Relaxed surfaces of ZrNbSnAlFe2Co2 (P-4m2)

Miller indices refer to the conventional cell with roughly a = 4.3 Å, c = 6.1 Å. A slab's termination, or an adsorbate's site, needn't be the most stable one. Unless it was free, the lattice is the bulk crystal's, which may come from another functional.

A (100) slab (6 Al, 12 Co, 12 Fe, 6 Nb, 6 Sn and 6 Zr atoms), relaxed in r2SCAN+rVV10 with the first 16 atoms held:
48
Lattice="6.2026 0 0 0 8.5759 0 0 0 25.7153" pbc="T T F"
Zr 0 0.126 11.786
Al 3.101 0.126 11.786
Fe 1.66 2.27 11.786
Co 4.544 2.27 11.786
Zr 0 4.414 11.786
Al 3.101 4.414 11.786
Fe 1.66 6.558 11.786
Co 4.544 6.558 11.786
Co 1.659 0.189 13.929
Fe 4.542 0.189 13.929
Sn 0 2.333 13.929
Nb 3.101 2.333 13.929
Co 1.659 4.477 13.929
Fe 4.542 4.477 13.929
Sn 0 6.621 13.929
Nb 3.101 6.621 13.929
Zr 6.144 0.026 7.377
Zr 6.144 4.314 7.377
Al 3.132 0.023 7.531
Fe 1.756 2.168 7.509
Al 3.132 4.31 7.531
Fe 1.756 6.456 7.509
Co 4.455 2.165 7.637
Co 4.455 6.452 7.637
Co 1.617 0.058 9.608
Fe 4.591 0.064 9.617
Sn 0.005 2.216 9.605
Co 1.617 4.346 9.608
Fe 4.591 4.352 9.617
Sn 0.005 6.504 9.605
Nb 3.096 2.203 9.673
Nb 3.096 6.491 9.673
Zr 6.195 0.249 16.097
Al 3.099 0.251 16.052
Fe 1.669 2.399 16.093
Co 4.54 2.402 16.103
Al 3.099 4.539 16.052
Zr 6.195 4.537 16.097
Fe 1.669 6.687 16.093
Co 4.54 6.69 16.103
Co 1.654 0.31 18.102
Nb 3.078 2.426 18.11
Co 1.654 4.598 18.102
Nb 3.078 6.714 18.11
Fe 4.583 0.324 18.273
Fe 4.583 4.612 18.273
Sn 0.035 2.446 18.441
Sn 0.035 6.734 18.441

A (001) slab (4 Al, 8 Co, 8 Fe, 4 Nb, 4 Sn and 4 Zr atoms), relaxed in r2SCAN+rVV10 with the first 16 atoms held:
32
Lattice="5.9743 0 0 0 6.1526 0 0 0 25.7462" pbc="T T F"
Co 1.494 1.538 10.385
Fe 4.481 1.538 10.383
Fe 1.494 4.614 10.383
Co 4.481 4.614 10.385
Zr 0 0 12.044
Sn 2.987 0 12.044
Sn 0 3.076 12.044
Zr 2.987 3.076 12.044
Fe 1.494 1.538 13.704
Co 4.481 1.538 13.703
Co 1.494 4.614 13.703
Fe 4.481 4.614 13.704
Al 0 0 15.145
Nb 2.987 0 15.145
Nb 0 3.076 15.145
Al 2.987 3.076 15.145
Fe 1.494 1.538 7.324
Fe 4.481 4.614 7.324
Co 4.481 1.538 7.548
Co 1.494 4.614 7.548
Al 0 0 8.945
Nb 2.987 0 8.912
Nb 0 3.076 8.912
Al 2.987 3.076 8.945
Co 1.494 1.538 16.591
Fe 4.481 1.538 16.617
Fe 1.494 4.614 16.617
Co 4.481 4.614 16.591
Zr 0 0 18.214
Zr 2.987 3.076 18.214
Sn 2.987 0 18.277
Sn 0 3.076 18.277

A (112) slab (6 Al, 12 Co, 12 Fe, 6 Nb, 6 Sn and 6 Zr atoms), relaxed in r2SCAN+rVV10:
48
Lattice="5.9743 0 0 0 8.7365 0 0 0 26.0747" pbc="T T F"
Sn 5.969 2.247 7.407
Fe 4.534 8.663 7.444
Zr 2.962 2.283 7.577
Fe 4.547 4.506 7.638
Al 0.027 6.574 7.613
Co 1.45 8.671 7.556
Co 1.448 4.486 7.717
Nb 2.97 6.549 7.678
Fe 1.517 6.543 9.703
Co 4.462 6.538 9.688
Sn 2.983 0.086 9.752
Zr 5.968 0.086 9.752
Fe 1.5 2.332 9.795
Co 4.474 2.335 9.799
Al 2.977 4.422 9.759
Nb 5.969 4.416 9.779
Al 0.001 2.269 11.941
Nb 2.99 2.268 11.938
Co 1.5 4.372 11.863
Fe 4.476 4.37 11.862
Sn 0.001 6.645 11.949
Co 1.497 0.166 12.02
Fe 4.484 0.17 12.025
Zr 2.991 6.643 11.957
Nb 0.003 0.11 14.138
Al 2.988 0.109 14.136
Fe 1.497 2.208 14.051
Co 4.485 2.212 14.056
Zr 0.004 4.471 14.12
Sn 2.988 4.47 14.127
Fe 1.489 6.744 14.215
Co 4.487 6.742 14.213
Co 1.487 0.043 16.277
Fe 4.488 0.046 16.281
Zr 2.981 2.292 16.324
Sn 5.971 2.292 16.325
Nb 2.982 6.698 16.297
Al 5.965 6.692 16.318
Co 1.475 4.576 16.388
Fe 4.505 4.571 16.373
Nb 5.957 4.566 18.399
Fe 1.56 6.608 18.439
Co 4.435 6.629 18.359
Zr 5.95 0.094 18.5
Co 4.438 2.443 18.521
Al 3.014 4.54 18.463
Fe 1.547 2.451 18.632
Sn 2.982 0.131 18.669

A (111) slab (8 Al, 16 Co, 16 Fe, 8 Nb, 8 Sn and 8 Zr atoms), relaxed in r2SCAN+rVV10 with the first 24 atoms held:
64
Lattice="5.9743 0 0 0 13.847 0 0 0 25.2867" pbc="T T F"
Co 1.494 6.359 10.993
Fe 4.481 6.361 10.994
Fe 1.494 13.284 10.994
Co 4.481 13.283 10.993
Sn 0 4.19 11.634
Zr 2.987 4.19 11.634
Zr 0 11.113 11.634
Sn 2.987 11.113 11.634
Co 1.494 2.02 12.275
Fe 4.481 2.019 12.274
Fe 1.494 8.942 12.274
Co 4.481 8.944 12.275
Al 0 0.045 13.012
Nb 2.987 0.045 13.012
Nb 0 6.968 13.012
Al 2.987 6.968 13.012
Fe 1.494 4.994 13.75
Co 4.481 4.993 13.749
Co 1.494 11.916 13.749
Fe 4.481 11.917 13.75
Zr 0 2.823 14.39
Sn 2.987 2.823 14.39
Sn 0 9.746 14.39
Zr 2.987 9.746 14.39
Al 0.028 2.694 7.648
Al 3.015 9.617 7.648
Nb 2.976 2.729 7.677
Nb 5.963 9.652 7.677
Fe 4.467 0.848 8.222
Fe 1.48 7.771 8.222
Co 1.518 0.831 8.345
Co 4.505 7.755 8.345
Sn 2.98 5.598 8.748
Sn 5.968 12.521 8.748
Zr 5.952 5.554 8.815
Zr 2.965 12.478 8.815
Fe 1.522 3.392 9.536
Co 4.458 3.385 9.544
Co 1.471 10.308 9.544
Fe 4.509 10.316 9.536
Al 2.979 1.394 10.294
Nb 5.968 1.387 10.304
Nb 2.981 8.31 10.304
Al 5.966 8.317 10.294
Fe 1.502 0.681 15.046
Co 4.478 0.668 15.04
Co 1.491 7.591 15.04
Fe 4.489 7.604 15.046
Nb 2.979 5.605 15.731
Al 5.966 5.626 15.683
Al 2.979 12.549 15.683
Nb 5.966 12.529 15.731
Co 1.49 3.659 16.477
Co 4.477 10.583 16.477
Fe 4.576 3.726 16.657
Fe 1.589 10.649 16.657
Zr 2.994 1.367 17.118
Zr 0.007 8.291 17.118
Sn 0.004 1.414 17.28
Sn 2.991 8.337 17.28
Co 4.491 6.09 17.656
Co 1.504 13.013 17.656
Fe 1.402 5.846 17.765
Fe 4.389 12.77 17.765

A (102) slab (10 Al, 20 Co, 20 Fe, 10 Nb, 10 Sn and 10 Zr atoms), relaxed in r2SCAN+rVV10 with the first 24 atoms held:
80
Lattice="8.5759 0 0 0.2521 10.5809 0 0 0 27.4738" pbc="T T F"
Co 2.27 9.772 12.348
Co 6.558 9.772 12.348
Sn 2.081 1.9 12.436
Sn 6.369 1.9 12.436
Nb 2.207 7.19 12.436
Nb 6.495 7.19 12.436
Fe 2.144 4.609 12.525
Fe 6.432 4.609 12.525
Fe 4.351 8.035 13.604
Fe 8.639 8.035 13.604
Zr 4.162 0.164 13.692
Zr 8.45 0.164 13.692
Al 4.288 5.454 13.692
Al 8.576 5.454 13.692
Co 4.225 2.872 13.78
Co 8.513 2.872 13.78
Nb 2.081 3.718 14.949
Nb 6.369 3.718 14.949
Co 2.144 6.299 14.861
Co 6.432 6.299 14.861
Sn 2.207 9.008 14.949
Sn 6.495 9.008 14.949
Fe 2.018 1.137 15.038
Fe 6.306 1.137 15.038
Fe 2.225 9.309 7.821
Fe 6.513 9.309 7.821
Fe 4.305 4.166 8.629
Fe 8.593 4.166 8.629
Zr 4.378 7.231 8.663
Zr 8.666 7.231 8.663
Al 4.285 1.593 8.779
Al 8.573 1.593 8.779
Co 0.237 9.706 8.95
Co 4.525 9.706 8.95
Co 2.189 2.689 9.714
Co 6.477 2.689 9.714
Sn 2.18 5.396 9.822
Sn 6.468 5.396 9.822
Nb 2.121 0.1 9.961
Nb 6.409 0.1 9.961
Fe 2.267 8.065 9.972
Fe 6.555 8.065 9.972
Fe 4.241 0.909 11.17
Fe 8.529 0.909 11.17
Zr 4.282 3.632 11.161
Zr 8.57 3.632 11.161
Co 4.347 6.358 11.23
Co 8.635 6.358 11.23
Al 4.41 8.898 11.225
Al 8.698 8.898 11.225
Al 4.16 1.996 16.229
Al 8.448 1.996 16.229
Fe 4.217 4.537 16.179
Fe 8.505 4.537 16.179
Zr 4.288 7.261 16.179
Zr 8.576 7.261 16.179
Co 4.352 9.982 16.291
Co 8.64 9.982 16.291
Nb 1.948 0.251 17.428
Nb 6.236 0.251 17.428
Co 2.015 2.831 17.41
Co 6.303 2.831 17.41
Sn 2.082 5.478 17.485
Sn 6.37 5.478 17.485
Fe 2.131 8.217 17.574
Fe 6.419 8.217 17.574
Co 4.232 6.595 18.683
Co 8.52 6.595 18.683
Al 4.269 9.092 18.739
Al 8.557 9.092 18.739
Fe 4.101 1.072 18.762
Fe 8.389 1.072 18.762
Zr 4.179 3.841 18.845
Zr 8.467 3.841 18.845
Nb 2.096 7.396 19.75
Nb 6.384 7.396 19.75
Co 2.107 9.934 19.709
Co 6.395 9.934 19.709
Sn 1.986 2.015 20.007
Sn 6.274 2.015 20.007

A (113) slab (12 Al, 24 Co, 24 Fe, 12 Nb, 12 Sn and 12 Zr atoms), relaxed in r2SCAN+rVV10:
96
Lattice="5.9743 0 0 0 22.239 0 0 0 25.2959" pbc="T T F"
Sn 5.971 19.736 7.41
Zr 2.968 19.683 7.597
Fe 4.513 21.862 7.997
Co 1.504 21.83 8.084
Fe 1.438 10.362 8.166
Co 4.434 10.541 8.236
Al 0.025 1.678 8.327
Nb 2.959 1.669 8.392
Al 2.993 12.637 8.442
Nb 5.96 12.657 8.537
Fe 4.543 3.805 8.557
Fe 1.537 14.756 8.621
Co 1.454 3.785 8.659
Co 4.443 14.739 8.719
Sn 0.022 6.118 9.029
Sn 2.983 17.069 9.129
Zr 5.971 17.147 9.104
Zr 2.991 6.096 9.205
Fe 4.566 8.31 9.643
Fe 1.508 19.311 9.732
Co 4.468 19.315 9.742
Co 1.492 8.281 9.783
Al 2.979 21.388 10.07
Nb 5.972 21.385 10.082
Nb 2.971 10.266 10.207
Co 4.464 1.264 10.349
Al 5.964 10.295 10.25
Fe 1.516 1.263 10.366
Co 1.472 12.365 10.506
Fe 4.504 12.371 10.512
Sn 2.985 3.505 10.845
Zr 5.971 3.508 10.843
Zr 2.981 14.573 10.94
Sn 5.968 14.608 10.93
Fe 1.501 5.694 11.392
Co 4.475 5.699 11.397
Co 1.485 16.804 11.404
Fe 4.49 16.799 11.395
Nb 0.001 7.728 11.812
Al 2.986 7.743 11.809
Al 0.001 18.847 11.795
Nb 2.992 18.842 11.797
Co 1.502 20.927 12.125
Fe 4.479 20.928 12.122
Co 4.487 9.796 12.238
Fe 1.492 9.791 12.256
Sn 0 0.914 12.567
Zr 2.991 0.905 12.57
Zr 0.004 12.028 12.728
Sn 2.987 12.019 12.73
Fe 4.479 3.142 13.042
Co 1.5 3.137 13.06
Fe 1.492 14.244 13.176
Co 4.489 14.244 13.173
Nb 2.988 5.205 13.486
Al 5.973 5.19 13.489
Nb 0.005 16.329 13.501
Al 2.988 16.324 13.503
Co 1.488 7.233 13.901
Fe 4.488 7.239 13.906
Fe 1.503 18.373 13.902
Co 4.472 18.368 13.893
Sn 2.981 20.564 14.368
Zr 5.968 20.599 14.358
Zr 2.983 9.425 14.454
Sn 5.972 9.427 14.452
Fe 1.517 0.561 14.786
Co 4.459 0.568 14.791
Co 1.476 11.669 14.948
Fe 4.503 11.669 14.932
Al 2.977 2.638 15.047
Nb 5.959 2.666 15.091
Nb 2.985 13.787 15.215
Al 5.966 13.784 15.227
Co 4.479 4.651 15.515
Co 1.481 15.856 15.556
Fe 4.495 15.861 15.566
Fe 1.579 4.622 15.656
Zr 0.003 6.837 16.093
Zr 2.984 18.025 16.194
Sn 5.97 18.103 16.168
Sn 3.009 6.814 16.269
Co 4.441 9.148 16.639
Co 1.456 20.433 16.579
Fe 1.556 9.127 16.74
Fe 4.524 20.415 16.677
Nb 2.973 0.276 16.76
Al 0.007 0.296 16.855
Nb 5.946 11.264 16.906
Al 3.012 11.255 16.97
Co 1.447 2.392 17.061
Fe 4.425 2.569 17.131
Co 4.491 13.342 17.214
Fe 1.526 13.31 17.301
Zr 5.955 15.488 17.7
Sn 2.984 15.436 17.888
